Crystal record: WGa2 (R-3m)

WGa2 was modelled from CrB2 (R-3m; itself a constructed crystal) by replacing Cr by W, then replacing B by Ga.

We optimised the atoms and lattice with plane-wave r2SCAN in our DFT code, keeping the symmetry. We then ran RPA@r2SCAN (VASP) on the result. For comparison we relaxed it with the hybrid HSE06 (our DFT code) and PBEsol (our DFT code).

Computing times, on virtual CPUs of a shared Intel Xeon server
Method | k-points | One run
r2SCAN (our DFT code) | 11×11×11 | 2.6 min on 1 CPU
PBEsol (our DFT code) | 11×11×11 | 1.8 min on 1 CPU
r2SCAN+SOC (our DFT code) | 11×11×11 | 3.2 min on 2 CPUs
HSE06 (our DFT code) | 9×9×9 | 2.7 min on 8 CPUs
RPA@r2SCAN (VASP) | n/a | not given
One run is the wall time to compute the 6-atom cell from scratch, at fixed geometry with those k-points, plus any analysis of its bands, orbitals and charges, which differs between methods. The RPA's time for a cell covers about twenty starts of its program, on the primitive cell and several k-meshes, which count as one run.

A machine-learned potential finds that this structure, once disturbed, distorts and gains at least 387 meV per atom. The RPA's numerical error is about 5 meV per atom in a crystal with a clear gap and 15 in one without, or at times three times that, so it doesn't resolve smaller differences. HSE06 tends to make a metal's bands too wide and its moments too large, so a GGA is often nearer to measurement. The density of states is a broadened average over interpolated bands, and can be 20% or more from the value at the Fermi level itself.

The crystal is trigonal, R-3m (No. 166, hexagonal axes), with a = 3.858 Å, c = 23.060 Å. Its sites are Ga 6c (0, 0, 0.1921), 6c (0, 0, 0.3196); W 6c (0, 0, 0.0730).

Property | Method and value
Formation energy (eV/atom) | r2SCAN gives 0.556, HSE06 gives 0.602, PBEsol gives 0.533, RPA@r2SCAN gives 0.531
Volume per atom (Å³) | r2SCAN gives 16.51, HSE06 gives 16.53, PBEsol gives 16.36
Bulk modulus (GPa) | HSE06 gives 151, PBEsol gives 149
Density of states at E_F (states/eV per atom) | r2SCAN gives 0.59, HSE06 gives 0.42, PBEsol gives 0.65
Shear modulus (GPa) | HSE06 gives 55, PBEsol gives 47
Debye temperature from elasticity (K) | HSE06 gives 296, PBEsol gives 272
Highest phonon at Γ (cm⁻¹) | r2SCAN gives 331, HSE06 gives 335, PBEsol gives 333

It has no band gap in r2SCAN, and the states at the Fermi level are mainly W d. It has none in HSE06 either. The machine-learned potential MACE-MPA-0 has no result, as it relaxes the crystal to another structure.

At 0 K, r2SCAN finds no imaginary vibration at the zone centre. In r2SCAN it is unstable against its elements.